Relaxed structures: P2/c GdTaO4(010) on Fd-3m Ge(111)

2 cells of GdTaO4(010) on 4 of Ge(111), with [101] along [1-21]; the film is strained by +3.2% and −1.3% in the plane and −0.7% along its normal. The learned potential PET-MAD placed the film on the substrate, for up to three pairs of terminations. DFT then relaxed up to 6 Å on each side of the interface, with the rest of the substrate held and the rest of the film rigid, and the same atoms of each slab alone.

The interface (16 Gd, 56 Ge, 4 H, 64 O and 16 Ta atoms), relaxed in r2SCAN+rVV10:
156
Lattice="0 6.9296 0 -8.0016 0 0 0 0 57.6" pbc="T T F"
H -5.991 1.156 6.529
H -1.99 1.156 6.529
H -7.991 4.621 6.529
H -3.99 4.621 6.529
Ge -5.992 1.157 8.07
Ge -1.992 1.157 8.07
Ge -7.993 4.622 8.07
Ge -3.992 4.622 8.07
Ge -7.994 2.312 8.85
Ge -3.993 2.312 8.85
Ge -5.993 5.776 8.85
Ge -1.992 5.776 8.85
Ge -7.994 2.311 11.295
Ge -3.993 2.311 11.295
Ge -5.994 5.775 11.295
Ge -1.993 5.775 11.295
Ge -7.995 0.001 12.117
Ge -3.994 0.001 12.117
Ge -5.994 3.465 12.117
Ge -1.994 3.465 12.117
Ge -4.001 0 14.566
Ge 0 0 14.566
Ge -6.001 3.465 14.566
Ge -2 3.465 14.566
Ge -6.001 1.155 15.382
Ge -2 1.155 15.382
Ge -4.001 4.62 15.382
Ge 0 4.62 15.382
Ge -6.001 1.155 17.832
Ge -2 1.155 17.832
Ge -4.001 4.62 17.832
Ge 0 4.62 17.832
Ge -4.001 2.31 18.649
Ge 0 2.31 18.649
Ge -6.001 5.775 18.649
Ge -2 5.775 18.649
Ge -4.001 2.31 21.099
Ge 0 2.31 21.099
Ge -6.001 5.775 21.099
Ge -2 5.775 21.099
Ge -4.001 0 21.916
Ge 0 0 21.916
Ge -6.001 3.465 21.916
Ge -2 3.465 21.916
Ge -3.989 0.009 24.382
Ge -0.012 0.003 24.351
Ge -6.015 3.475 24.382
Ge -1.995 3.47 24.355
Ge -6.023 1.14 25.152
Ge -1.975 1.175 25.21
Ge -3.985 4.607 25.166
Ge -0.028 4.64 25.212
Ge -5.946 1.006 27.574
Ge -4.066 4.476 27.593
Ge -2.065 1.256 27.694
Ge -7.936 4.723 27.697
Ge -7.874 2.353 28.32
Ge -2.125 5.817 28.33
Ge -4.142 2.224 28.599
Ge -5.872 5.704 28.617
O -7.353 2.787 30.261
O -2.622 6.253 30.271
O -7.559 0.054 30.517
O -2.56 3.522 30.488
Gd -3.024 1.452 31.218
Gd -6.999 4.934 31.24
Ta -7.116 1.438 31.594
Ta -2.912 4.904 31.598
O -5.155 1.429 32.149
O -4.861 4.926 32.172
O -0.942 1.509 32.368
O -1.084 4.958 32.365
O -3.133 6.633 32.947
O -7.139 3.148 32.975
O -6.867 6.735 33.027
O -2.886 3.304 33.074
Ta -4.992 6.674 33.638
Ta -1.01 3.214 33.713
Gd -5.019 3.212 34.043
Gd -1.007 6.678 34.09
O -4.599 1.103 34.846
O -1.408 1.867 34.945
O -0.575 4.564 34.934
O -5.39 5.318 34.856
O -7.449 0.123 35.809
O -6.564 2.834 35.808
O -3.449 3.588 35.809
O -2.563 6.299 35.808
Gd -3.007 1.479 36.629
Gd -7.008 4.944 36.629
Ta -7.006 1.479 37.031
Ta -3.006 4.944 37.031
O -5.122 1.418 37.726
O -0.89 1.541 37.73
O -1.121 4.883 37.726
O -4.891 5.006 37.73
O -7.121 3.151 38.398
O -2.89 3.274 38.401
O -3.12 6.616 38.398
O -6.891 6.739 38.401
Ta -1.004 3.211 39.096
Ta -5.005 6.675 39.096
Gd -5.008 3.211 39.499
Gd -1.007 6.676 39.499
O -4.561 1.104 40.317
O -1.446 1.857 40.322
O -0.56 4.569 40.317
O -5.447 5.322 40.322
O -7.449 0.123 41.235
O -6.564 2.834 41.234
O -3.449 3.588 41.235
O -2.563 6.299 41.234
Gd -3.007 1.479 42.054
Gd -7.008 4.944 42.054
Ta -7.006 1.479 42.457
Ta -3.006 4.944 42.457
O -5.122 1.418 43.152
O -0.89 1.541 43.156
O -1.121 4.883 43.152
O -4.891 5.006 43.156
O -7.121 3.151 43.824
O -2.89 3.274 43.827
O -3.12 6.616 43.824
O -6.891 6.739 43.827
Ta -1.004 3.211 44.522
Ta -5.005 6.675 44.522
Gd -5.008 3.211 44.925
Gd -1.007 6.676 44.925
O -4.561 1.104 45.743
O -1.446 1.857 45.748
O -0.56 4.569 45.743
O -5.447 5.322 45.748
O -7.409 0.101 46.635
O -6.607 2.858 46.635
O -3.408 3.565 46.635
O -2.606 6.323 46.635
Gd -3.008 1.48 47.458
Gd -7.009 4.945 47.458
Ta -7.009 1.48 47.828
Ta -3.009 4.945 47.828
O -5.142 1.423 48.474
O -0.876 1.536 48.479
O -1.141 4.888 48.474
O -4.877 5.001 48.479
O -7.12 3.196 49.301
O -2.896 3.228 49.301
O -6.897 6.693 49.301
O -3.119 6.661 49.301
Ta -1.006 3.212 50.01
Ta -5.007 6.676 50.01
Gd -5.008 3.213 50.148
Gd -1.008 6.678 50.148
O -4.954 1.215 51.117
O -1.057 1.746 51.12
O -0.954 4.68 51.117
O -5.058 5.21 51.12

The strained slab of P2/c GdTaO4(010) alone (16 Gd, 64 O and 16 Ta atoms), relaxed in r2SCAN+rVV10:
96
Lattice="0 6.9296 0 -8.0016 0 0 0 0 34.56" pbc="T T F"
O -7.072 0.024 6.882
O -6.954 2.914 6.882
O -3.071 3.489 6.882
O -2.953 6.379 6.882
Gd -3.012 1.469 7.827
Gd -7.013 4.934 7.827
Ta -7.013 1.47 8.011
Ta -3.012 4.934 8.011
O -5.121 1.444 8.714
O -0.903 1.495 8.714
O -1.12 4.909 8.714
O -4.904 4.96 8.714
O -7.143 3.138 9.537
O -2.881 3.265 9.537
O -3.143 6.603 9.537
O -6.882 6.73 9.537
Ta -1.012 3.202 10.183
Ta -5.012 6.666 10.183
Gd -5.013 3.202 10.562
Gd -1.012 6.667 10.562
O -4.618 1.101 11.389
O -1.405 1.837 11.389
O -0.617 4.566 11.389
O -5.406 5.302 11.389
O -7.455 0.113 12.312
O -6.57 2.825 12.311
O -3.454 3.578 12.312
O -2.569 6.29 12.311
Gd -3.013 1.469 13.131
Gd -7.014 4.934 13.131
Ta -7.013 1.47 13.534
Ta -3.012 4.934 13.534
O -5.128 1.409 14.229
O -0.896 1.531 14.233
O -1.128 4.873 14.229
O -4.897 4.996 14.233
O -7.127 3.142 14.901
O -2.896 3.264 14.904
O -3.126 6.606 14.901
O -6.897 6.729 14.904
Ta -1.01 3.201 15.599
Ta -5.011 6.665 15.599
Gd -5.014 3.201 16.001
Gd -1.013 6.666 16.001
O -4.567 1.094 16.819
O -1.452 1.847 16.825
O -0.566 4.559 16.819
O -5.453 5.312 16.825
O -7.455 0.113 17.738
O -6.57 2.825 17.736
O -3.454 3.578 17.738
O -2.569 6.29 17.736
Gd -3.013 1.469 18.557
Gd -7.014 4.934 18.557
Ta -7.013 1.47 18.96
Ta -3.012 4.934 18.96
O -5.128 1.409 19.655
O -0.896 1.531 19.659
O -1.128 4.873 19.655
O -4.897 4.996 19.659
O -7.127 3.142 20.327
O -2.896 3.264 20.33
O -3.126 6.606 20.327
O -6.897 6.729 20.33
Ta -1.01 3.201 21.025
Ta -5.011 6.665 21.025
Gd -5.014 3.201 21.427
Gd -1.013 6.666 21.427
O -4.567 1.094 22.245
O -0.566 4.559 22.245
O -1.452 1.847 22.25
O -5.453 5.312 22.25
O -7.415 0.091 23.138
O -6.613 2.848 23.137
O -3.414 3.555 23.138
O -2.612 6.313 23.137
Gd -3.014 1.47 23.961
Gd -7.015 4.935 23.961
Ta -7.015 1.47 24.33
Ta -3.015 4.935 24.33
O -5.148 1.413 24.977
O -0.882 1.527 24.982
O -1.147 4.878 24.977
O -4.883 4.992 24.982
O -7.126 3.186 25.804
O -2.902 3.218 25.803
O -6.903 6.683 25.803
O -3.125 6.651 25.804
Ta -1.012 3.202 26.513
Ta -5.013 6.667 26.513
Gd -5.015 3.203 26.651
Gd -1.014 6.668 26.651
O -4.96 1.205 27.619
O -1.063 1.736 27.622
O -0.96 4.67 27.619
O -5.064 5.201 27.622
